Relaxed structures from a DFT study of interstitial Ti in SiC (P63mc)

They can include metastable forms and reference structures, such as a clean host or a free molecule. Learned potentials proposed many of the starting structures, and made any amorphous part.

A periodic cell (C80Si80Ti, charge +4), relaxed in HSE06:
161
Lattice="-6.1558 10.6622 0 7.6948 -2.6655 -10.0772 -12.3116 -5.3311 0" pbc="T T T"
Si -3.077 -5.327 -10.075
Si -4.618 -2.666 -10.072
Si -1.541 -2.668 -10.072
Si -6.151 -0.001 -10.075
Si -3.078 0.002 -10.072
C -6.158 -5.336 -8.188
C -3.078 -5.337 -8.186
C -7.7 -2.664 -8.188
C -4.619 -2.666 -8.188
C -1.547 -2.67 -8.19
C 1.524 -2.66 -8.194
C 4.524 -2.615 -8.238
C -9.256 0.013 -8.171
C -6.159 0.004 -8.187
C -3.078 0.001 -8.189
C -0.009 -0.016 -8.192
C 3.07 -0.003 -8.198
C -10.772 2.64 -8.171
C 1.536 2.56 -8.238
C -7.6 2.72 -8.237
C -4.597 2.672 -8.192
C -1.53 2.669 -8.189
C -6.142 5.345 -8.193
C -3.071 5.335 -8.191
C 0.023 5.345 -8.17
Si -9.076 1.868 -7.762
Si 1.537 4.263 -7.765
Si -0.157 7.197 -7.765
Si -6.149 -3.549 -7.557
Si -3.08 -3.548 -7.556
Si -0.007 -3.545 -7.56
Si -4.61 -0.891 -7.556
Si -1.547 -0.898 -7.558
Si 1.531 -0.892 -7.559
Si 4.6 -0.853 -7.562
Si -0.029 1.736 -7.561
Si 3.1 1.746 -7.562
Si -6.105 1.774 -7.561
Si -3.073 1.772 -7.559
Si -4.615 4.445 -7.558
Si -7.672 4.489 -7.561
Si -3.128 7.103 -7.562
Si -4.616 -6.191 -7.549
Si -7.669 -0.901 -7.55
Si -1.564 4.428 -7.549
Ti -10.774 0.888 -6.486
C -7.691 -6.217 -5.67
C -9.23 -3.552 -5.67
C -6.152 -3.552 -5.666
C -3.075 -3.546 -5.665
C -10.773 -0.895 -5.667
C -7.662 -0.906 -5.663
C -4.61 -0.891 -5.665
C -1.537 -0.887 -5.666
C 1.54 -0.888 -5.665
C -12.317 1.78 -5.667
C -9.229 1.78 -5.669
C -6.156 1.774 -5.672
C -3.082 1.77 -5.667
C -0.004 1.779 -5.67
C -7.699 4.445 -5.671
C -4.625 4.442 -5.666
C -1.574 4.422 -5.66
C -10.771 4.481 -5.661
C -6.157 7.109 -5.666
C -3.078 7.104 -5.67
Si -6.168 -5.307 -5.029
Si -7.68 -2.687 -5.029
Si -4.611 -2.662 -5.036
Si -1.537 -2.66 -5.043
Si -6.122 0.001 -5.031
Si -3.074 -0.006 -5.04
Si -0.003 -0.01 -5.041
Si 3.069 -0.005 -5.035
Si -1.556 2.635 -5.029
Si 1.537 2.604 -5.023
Si -7.641 2.697 -5.026
Si -4.609 2.669 -5.04
Si -6.153 5.34 -5.038
Si -3.111 5.332 -5.029
Si -9.215 5.362 -5.029
Si -4.628 8 -5.041
Si -1.593 8.026 -5.023
Si -9.103 -0.074 -4.925
Si -10.771 2.817 -4.924
Si -0.132 5.255 -4.924
C -10.773 -2.659 -3.151
C -7.693 -2.663 -3.152
C -4.616 -2.665 -3.151
C -6.156 0 -3.154
C -3.079 0 -3.15
C 0 0.002 -3.153
C -13.845 2.663 -3.15
C -7.703 2.66 -3.157
C -4.616 2.666 -3.16
C -12.308 5.332 -3.151
C -6.158 5.33 -3.151
C -7.695 7.998 -3.153
C -4.615 7.996 -3.153
C -9.23 -5.329 -3.149
C -12.319 -0.004 -3.109
C -9.23 -0.004 -3.111
C -10.773 2.672 -3.109
C -1.541 2.663 -3.147
C -9.231 5.333 -3.148
C -3.081 5.331 -3.147
Si -10.774 -4.449 -2.526
Si -7.686 -4.437 -2.525
Si -12.319 -1.8 -2.495
Si -9.227 -1.799 -2.495
Si -6.149 -1.776 -2.518
Si -3.079 -1.778 -2.531
Si -13.875 0.894 -2.495
Si -10.773 0.889 -2.491
Si -7.673 0.893 -2.499
Si -4.618 0.892 -2.533
Si -1.542 0.884 -2.527
Si -15.395 3.556 -2.526
Si -12.327 3.572 -2.495
Si -9.216 3.572 -2.496
Si -6.15 3.55 -2.533
Si -3.083 3.551 -2.518
Si -10.769 6.226 -2.517
Si -7.693 6.225 -2.528
Si -4.621 6.22 -2.527
Si -6.158 8.885 -2.543
C -10.769 -4.441 -0.624
C -12.312 -1.78 -0.615
C -9.234 -1.781 -0.617
C -6.152 -1.773 -0.627
C -13.854 0.891 -0.616
C -10.775 0.889 -0.619
C -7.699 0.886 -0.621
C -4.634 0.896 -0.645
C -1.542 0.888 -0.622
C -6.161 3.534 -0.646
C -15.386 3.557 -0.624
C -12.314 3.557 -0.616
C -9.232 3.556 -0.617
C -3.08 3.554 -0.624
C -13.83 6.232 -0.64
C -10.767 6.222 -0.626
C -7.693 6.219 -0.624
C -4.619 6.217 -0.623
C -9.234 8.887 -0.625
C -6.155 8.886 -0.638
Si -3.108 0.015 -0.065
Si 0 -0.002 -0.054
Si -6.159 5.297 -0.064
Si -15.356 5.35 -0.062
Si -7.693 7.999 -0.055
Si -4.619 7.998 -0.054
Si -7.685 -2.658 -0.003
Si -6.162 0 -0.005
Si -7.699 2.658 0
Si -4.62 2.664 -0.014
Si -1.542 2.669 -0.003
Si -12.301 5.336 -0.003
Si -9.237 5.332 -0.003
Si -3.076 5.327 -0.003
Si -10.777 7.995 -0.008

A periodic cell (C80Si80Ti, charge +3, net moment 1 μB), relaxed in HSE06:
161
Lattice="-6.1558 10.6622 0 7.6948 -2.6655 -10.0772 -12.3116 -5.3311 0" pbc="T T T"
Si -4.618 -2.666 -10.075
Si -1.542 -2.668 -10.075
Si -3.077 0.001 -10.074
C -6.16 -5.334 -8.189
C -3.078 -5.336 -8.187
C -7.699 -2.668 -8.189
C -4.62 -2.666 -8.189
C -1.548 -2.671 -8.191
C 1.521 -2.661 -8.195
C 4.519 -2.615 -8.24
C -9.247 -0.002 -8.178
C -6.158 0.002 -8.187
C -3.078 0 -8.19
C -0.01 -0.019 -8.193
C 3.068 -0.005 -8.199
C 1.535 2.555 -8.24
C -10.781 2.654 -8.178
C -7.592 2.724 -8.243
C -4.595 2.671 -8.193
C -1.529 2.668 -8.189
C -6.141 5.345 -8.193
C -3.071 5.335 -8.191
C 0.024 5.345 -8.169
Si -9.066 1.873 -7.77
Si 1.539 4.241 -7.694
Si -0.175 7.209 -7.694
Si -4.62 -6.194 -7.55
Si -6.151 -3.551 -7.558
Si -3.081 -3.55 -7.557
Si -0.008 -3.545 -7.56
Si -7.673 -0.904 -7.552
Si -4.61 -0.892 -7.557
Si -1.547 -0.9 -7.558
Si 1.53 -0.893 -7.558
Si 4.597 -0.855 -7.56
Si -0.028 1.734 -7.56
Si 3.098 1.744 -7.56
Si -6.105 1.773 -7.561
Si -3.07 1.774 -7.559
Si -4.613 4.445 -7.558
Si -7.672 4.488 -7.56
Si -3.128 7.105 -7.561
Si -1.554 4.433 -7.548
Ti -10.705 0.928 -6.583
C -7.696 -6.217 -5.667
C -9.232 -3.557 -5.668
C -6.152 -3.552 -5.666
C -3.076 -3.548 -5.665
C -10.781 -0.92 -5.66
C -7.664 -0.907 -5.664
C -4.61 -0.891 -5.666
C -1.538 -0.889 -5.665
C 1.538 -0.889 -5.665
C -12.342 1.785 -5.66
C -9.207 1.792 -5.651
C -6.152 1.775 -5.671
C -3.079 1.771 -5.667
C -0.003 1.773 -5.669
C -7.696 4.446 -5.669
C -4.621 4.443 -5.666
C -1.563 4.429 -5.66
C -10.772 4.478 -5.661
C -6.158 7.109 -5.666
C -3.083 7.107 -5.669
Si -6.168 -5.312 -5.032
Si -7.684 -2.687 -5.033
Si -4.612 -2.663 -5.037
Si -1.538 -2.662 -5.041
Si -6.128 -0.001 -5.035
Si -3.073 -0.004 -5.041
Si -0.003 -0.01 -5.041
Si 3.07 -0.005 -5.036
Si -1.549 2.646 -5.033
Si 1.535 2.619 -5.026
Si -7.645 2.693 -5.021
Si -4.607 2.669 -5.042
Si -6.151 5.339 -5.039
Si -3.099 5.332 -5.033
Si -0.088 5.28 -4.961
Si -9.219 5.356 -5.032
Si -4.627 7.999 -5.04
Si -1.581 8.016 -5.026
Si -9.134 -0.087 -4.944
Si -10.797 2.795 -4.943
C -7.693 -2.664 -3.153
C -4.616 -2.665 -3.151
C -6.156 0 -3.155
C -3.078 -0.001 -3.151
C 0 0 -3.152
C -7.698 2.663 -3.151
C -4.615 2.666 -3.16
C -12.309 5.332 -3.152
C -6.157 5.33 -3.151
C -7.694 7.997 -3.152
C -4.617 7.996 -3.151
C -9.231 -5.33 -3.148
C -10.772 -2.665 -3.148
C -12.316 -0.003 -3.122
C -9.23 -0.007 -3.117
C -13.849 2.666 -3.148
C -10.774 2.673 -3.115
C -1.539 2.664 -3.149
C -9.231 5.333 -3.149
C -3.079 5.332 -3.149
Si -10.775 -4.448 -2.524
Si -7.686 -4.438 -2.528
Si -12.316 -1.793 -2.504
Si -9.229 -1.799 -2.499
Si -6.15 -1.777 -2.52
Si -3.077 -1.778 -2.528
Si -13.866 0.892 -2.504
Si -10.776 0.886 -2.5
Si -7.678 0.891 -2.505
Si -4.619 0.892 -2.534
Si -1.541 0.886 -2.527
Si -15.394 3.555 -2.524
Si -12.327 3.569 -2.499
Si -9.22 3.568 -2.502
Si -6.149 3.55 -2.53
Si -3.08 3.552 -2.521
Si -10.769 6.224 -2.519
Si -7.693 6.224 -2.525
Si -4.618 6.219 -2.527
Si -6.158 8.884 -2.535
C -10.77 -4.443 -0.624
C -12.312 -1.78 -0.618
C -9.234 -1.782 -0.617
C -6.151 -1.774 -0.628
C -13.853 0.89 -0.618
C -10.775 0.888 -0.621
C -7.7 0.885 -0.624
C -4.633 0.895 -0.646
C -1.543 0.889 -0.625
C -6.16 3.536 -0.644
C -15.387 3.555 -0.624
C -12.313 3.556 -0.617
C -9.232 3.555 -0.619
C -3.08 3.553 -0.626
C -13.829 6.232 -0.643
C -10.766 6.221 -0.626
C -7.692 6.22 -0.623
C -4.618 6.215 -0.625
C -9.232 8.886 -0.624
C -6.155 8.885 -0.631
Si -3.106 0.013 -0.059
Si -15.356 5.35 -0.064
Si -6.158 5.3 -0.057
Si -10.773 -2.663 0.001
Si -7.685 -2.658 -0.004
Si -6.162 0 -0.007
Si -0.004 -0.001 -0.04
Si -13.847 2.664 0.001
Si -7.699 2.657 -0.003
Si -4.619 2.663 -0.014
Si -1.542 2.669 -0.004
Si -12.3 5.335 -0.004
Si -9.234 5.332 -0.003
Si -3.076 5.326 -0.004
Si -10.774 7.996 -0.007
Si -7.691 7.999 -0.031
Si -4.619 7.994 -0.04

A periodic cell (C80Si80Ti, charge +2, net moment 2 μB), relaxed in HSE06:
161
Lattice="-6.1558 10.6622 0 7.6948 -2.6655 -10.0772 -12.3116 -5.3311 0" pbc="T T T"
Si -6.162 -5.317 -10.075
Si -3.076 -5.294 -10.062
Si 0.008 -5.313 -10.074
Si -7.685 -2.678 -10.075
Si -6.121 -0.017 -10.059
Si -3.068 -0.003 -10.076
Si -4.597 2.663 -10.072
Si -0.036 5.31 -10.067
Si 7.614 -2.618 -10.018
Si -7.611 2.713 -10.014
Si 3.08 5.238 -10.017
C -6.156 -5.329 -8.191
C -3.078 -5.33 -8.186
C -7.693 -2.665 -8.19
C -4.62 -2.664 -8.193
C -1.541 -2.665 -8.188
C 1.538 -2.665 -8.19
C 4.615 -2.667 -8.19
C -9.23 -0.004 -8.17
C -6.151 -0.001 -8.182
C -3.077 0 -8.189
C 0 0 -8.189
C 3.078 0 -8.191
C -10.775 2.669 -8.171
C -7.686 2.67 -8.166
C -4.614 2.664 -8.188
C -1.54 2.664 -8.19
C 1.537 2.666 -8.19
C -6.156 5.333 -8.188
C -3.08 5.33 -8.19
C -0.006 5.327 -8.192
Si -6.156 -3.553 -7.558
Si -3.085 -3.551 -7.565
Si 0 -3.552 -7.563
Si -4.61 -0.891 -7.553
Si -1.539 -0.887 -7.564
Si 1.538 -0.888 -7.567
Si 4.616 -0.887 -7.566
Si -9.229 1.779 -7.553
Si -3.076 1.775 -7.556
Si -0.004 1.775 -7.564
Si 3.079 1.776 -7.565
Si -4.617 4.442 -7.557
Si -1.546 4.438 -7.557
Si 1.53 4.441 -7.561
Si -3.082 7.105 -7.565
Si -0.007 7.1 -7.562
Si -4.62 -6.207 -7.549
Si -7.682 -0.896 -7.546
Si -6.14 1.773 -7.544
Si -7.692 4.457 -7.546
C -7.693 -6.221 -5.667
C -9.234 -3.551 -5.666
C -6.161 -3.556 -5.665
C -3.097 -3.563 -5.679
C -10.77 -0.872 -5.679
C -7.692 -0.888 -5.66
C -4.617 -0.891 -5.662
C -1.542 -0.891 -5.664
C 1.539 -0.888 -5.666
C -12.297 1.769 -5.68
C -9.226 1.781 -5.668
C -6.151 1.776 -5.658
C -3.076 1.776 -5.662
C 0.001 1.78 -5.665
C -10.775 4.441 -5.663
C -7.695 4.446 -5.659
C -4.617 4.443 -5.663
C -1.538 4.442 -5.664
C -6.159 7.108 -5.664
C -3.076 7.107 -5.665
Si -1.566 -2.68 -5.091
Si -0.001 0 -5.064
Si 3.078 0 -5.065
Si 1.54 2.692 -5.092
Si -4.618 7.997 -5.064
Si -1.516 7.984 -5.092
Si -6.154 -5.33 -5.043
Si -7.693 -2.663 -5.042
Si -4.627 -2.667 -5.044
Si -9.227 0.008 -5.045
Si -6.152 0.001 -5.036
Si -3.082 0.001 -5.043
Si -10.764 2.665 -5.046
Si -7.688 2.668 -5.039
Si -4.614 2.666 -5.039
Si -1.542 2.667 -5.044
Si -9.238 5.326 -5.042
Si -6.155 5.328 -5.041
Si -3.078 5.327 -5.044
Si 0 5.33 -5.049
C -7.701 -2.663 -3.151
C -4.639 -2.671 -3.155
C -10.769 -2.555 -3.201
C -12.303 0.004 -3.159
C -9.223 0.019 -3.157
C -3.082 -0.003 -3.151
C -13.753 2.613 -3.201
C -10.754 2.66 -3.158
C -7.686 2.67 -3.153
C -4.614 2.666 -3.15
C -1.537 2.667 -3.151
C -12.313 5.327 -3.152
C -9.247 5.315 -3.155
C -6.158 5.331 -3.151
C -3.074 5.332 -3.152
C -7.796 7.939 -3.199
C -9.232 -5.33 -3.147
C -6.155 0.001 -3.15
C -0.002 0.001 -3.146
C -4.617 7.995 -3.146
Si -10.771 -4.24 -2.644
Si -15.212 3.455 -2.643
Si -6.334 8.782 -2.644
Si -7.677 -4.431 -2.515
Si -6.163 -1.772 -2.519
Si -3.129 -1.775 -2.521
Si -12.332 -1.747 -2.52
Si -9.208 -1.735 -2.52
Si -13.833 0.856 -2.521
Si -10.764 0.891 -2.52
Si -7.686 0.899 -2.52
Si -4.622 0.891 -2.519
Si -1.559 0.897 -2.516
Si -9.225 3.545 -2.52
Si -6.152 3.55 -2.519
Si -12.263 3.556 -2.52
Si -3.081 3.552 -2.52
Si -10.775 6.217 -2.519
Si -7.717 6.176 -2.52
Si -4.617 6.199 -2.516
Ti -16.93 4.442 -1.635
C -10.771 -4.397 -0.602
C -12.313 -1.772 -0.63
C -9.232 -1.769 -0.629
C -6.155 -1.771 -0.626
C -13.847 0.886 -0.63
C -10.771 0.889 -0.627
C -7.695 0.89 -0.626
C -4.623 0.891 -0.626
C -1.565 0.902 -0.626
C -15.348 3.533 -0.601
C -6.157 3.549 -0.626
C -12.303 3.553 -0.628
C -9.231 3.551 -0.626
C -3.079 3.554 -0.627
C -13.824 6.235 -0.625
C -10.768 6.219 -0.626
C -7.699 6.212 -0.63
C -4.617 6.191 -0.626
C -9.243 8.884 -0.63
C -6.197 8.861 -0.601
Si -12.306 0.005 0
Si -9.231 0.009 0
Si -6.159 0.004 -0.002
Si -3.099 -0.002 0.001
Si -7.695 2.663 -0.002
Si -4.619 2.665 -0.002
Si -9.238 5.323 0
Si -6.167 5.314 0.001
Si -10.781 7.994 0.001

A periodic cell (C80Si80Ti, net moment 2 μB), relaxed in HSE06:
161
Lattice="-6.1558 10.6622 0 7.6948 -2.6655 -10.0772 -12.3116 -5.3311 0" pbc="T T T"
Si -3.075 -5.3 -10.067
Si 7.642 -2.651 -10.061
Si -6.111 -0.015 -10.065
Si -0.048 5.309 -10.071
Si -7.631 2.691 -10.046
C -6.156 -5.327 -8.193
C -3.077 -5.319 -8.183
C -7.692 -2.662 -8.195
C -4.616 -2.663 -8.193
C -1.538 -2.662 -8.185
C 1.538 -2.661 -8.186
C 4.611 -2.668 -8.19
C -9.23 0.006 -8.206
C -6.136 -0.005 -8.179
C -3.07 -0.004 -8.186
C 0.005 0.001 -8.186
C 3.079 0.002 -8.189
C -10.775 2.668 -8.193
C -7.684 2.671 -8.18
C -4.612 2.662 -8.188
C -1.543 2.661 -8.188
C 1.537 2.668 -8.193
C -6.157 5.336 -8.187
C -3.087 5.328 -8.187
C -0.022 5.321 -8.189
Si -4.617 -6.214 -7.565
Si -6.156 -3.551 -7.563
Si -3.084 -3.55 -7.562
Si 0.002 -3.551 -7.556
Si -7.688 -0.885 -7.571
Si -4.607 -0.892 -7.551
Si -1.534 -0.886 -7.556
Si 1.541 -0.886 -7.552
Si 4.618 -0.887 -7.565
Si -9.23 1.78 -7.585
Si -6.145 1.771 -7.556
Si -3.077 1.772 -7.556
Si -0.002 1.777 -7.56
Si 3.081 1.78 -7.566
Si -4.621 4.44 -7.557
Si -1.55 4.437 -7.554
Si -7.695 4.452 -7.557
Si 1.535 4.451 -7.584
Si -3.084 7.106 -7.558
Si -0.003 7.099 -7.577
C -7.693 -6.222 -5.667
C -9.233 -3.553 -5.668
C -6.162 -3.556 -5.668
C -3.098 -3.563 -5.678
C -10.768 -0.874 -5.692
C -7.693 -0.887 -5.672
C -4.615 -0.893 -5.659
C -1.54 -0.89 -5.658
C 1.54 -0.885 -5.651
C -12.296 1.768 -5.69
C -9.226 1.78 -5.682
C -6.152 1.776 -5.663
C -3.078 1.774 -5.66
C -0.001 1.777 -5.662
C -10.775 4.438 -5.671
C -7.695 4.445 -5.664
C -4.619 4.442 -5.662
C -1.543 4.44 -5.661
C -6.157 7.11 -5.657
C -3.08 7.109 -5.66
Si -1.566 -2.681 -5.079
Si -9.229 0.007 -5.055
Si -10.763 2.66 -5.055
Si 1.54 2.689 -5.086
Si 0.003 5.329 -5.056
Si -1.515 7.982 -5.086
Si -9.23 -5.331 -5.035
Si -6.153 -5.333 -5.043
Si -7.695 -2.662 -5.044
Si -4.627 -2.669 -5.042
Si -6.156 0 -5.042
Si -3.082 -0.002 -5.035
Si -0.001 -0.001 -5.028
Si -7.691 2.666 -5.046
Si -4.616 2.665 -5.038
Si -1.542 2.664 -5.037
Si -9.24 5.324 -5.046
Si -6.158 5.33 -5.038
Si -3.08 5.33 -5.038
Si -4.618 8.004 -5.02
C -7.698 -2.662 -3.153
C -4.645 -2.673 -3.154
C -10.77 -2.577 -3.207
C -12.301 -0.003 -3.165
C -9.225 0.013 -3.162
C -6.16 0.001 -3.152
C -13.752 2.61 -3.21
C -10.751 2.655 -3.163
C -7.687 2.666 -3.156
C -4.616 2.666 -3.15
C -12.302 5.326 -3.153
C -9.247 5.311 -3.158
C -7.804 7.934 -3.204
C -9.205 -5.327 -3.131
C -3.094 -0.003 -3.147
C -0.026 -0.005 -3.125
C -1.542 2.665 -3.148
C -6.16 5.327 -3.15
C -3.076 5.33 -3.15
C -4.623 7.997 -3.118
Si -10.759 -4.259 -2.57
Si -15.181 3.483 -2.571
Si -6.366 8.797 -2.576
Si -7.676 -4.438 -2.509
Si -12.324 -1.759 -2.522
Si -6.168 -1.773 -2.519
Si -3.13 -1.781 -2.516
Si -9.217 -1.748 -2.522
Si -13.831 0.86 -2.524
Si -10.765 0.886 -2.524
Si -7.69 0.896 -2.522
Si -4.626 0.891 -2.518
Si -1.559 0.887 -2.507
Si -12.265 3.55 -2.52
Si -9.225 3.541 -2.523
Si -6.153 3.552 -2.519
Si -3.081 3.554 -2.518
Si -10.773 6.214 -2.519
Si -7.719 6.179 -2.521
Si -4.62 6.215 -2.512
Ti -16.93 4.429 -1.606
C -10.759 -4.345 -0.611
C -12.312 -1.769 -0.63
C -9.23 -1.758 -0.627
C -6.165 -1.767 -0.624
C -13.835 0.881 -0.633
C -10.766 0.886 -0.628
C -7.692 0.896 -0.626
C -4.625 0.894 -0.624
C -1.567 0.903 -0.622
C -15.252 3.528 -0.62
C -12.275 3.546 -0.626
C -9.223 3.545 -0.627
C -6.153 3.556 -0.626
C -3.08 3.56 -0.626
C -13.817 6.24 -0.621
C -10.769 6.217 -0.625
C -7.714 6.201 -0.631
C -4.617 6.21 -0.628
C -6.293 8.842 -0.622
C -9.272 8.877 -0.626
Si -7.694 -2.65 0
Si -15.385 0.006 -0.006
Si -12.306 0 -0.004
Si -9.227 0.01 0
Si -6.158 0.006 0
Si -3.094 -0.005 -0.003
Si -10.752 2.659 0.001
Si -7.686 2.668 0
Si -4.616 2.669 -0.002
Si -1.543 2.676 -0.004
Si -12.297 5.324 0
Si -9.239 5.318 -0.002
Si -6.161 5.334 -0.005
Si -10.794 7.993 0
Si -4.621 7.979 -0.009
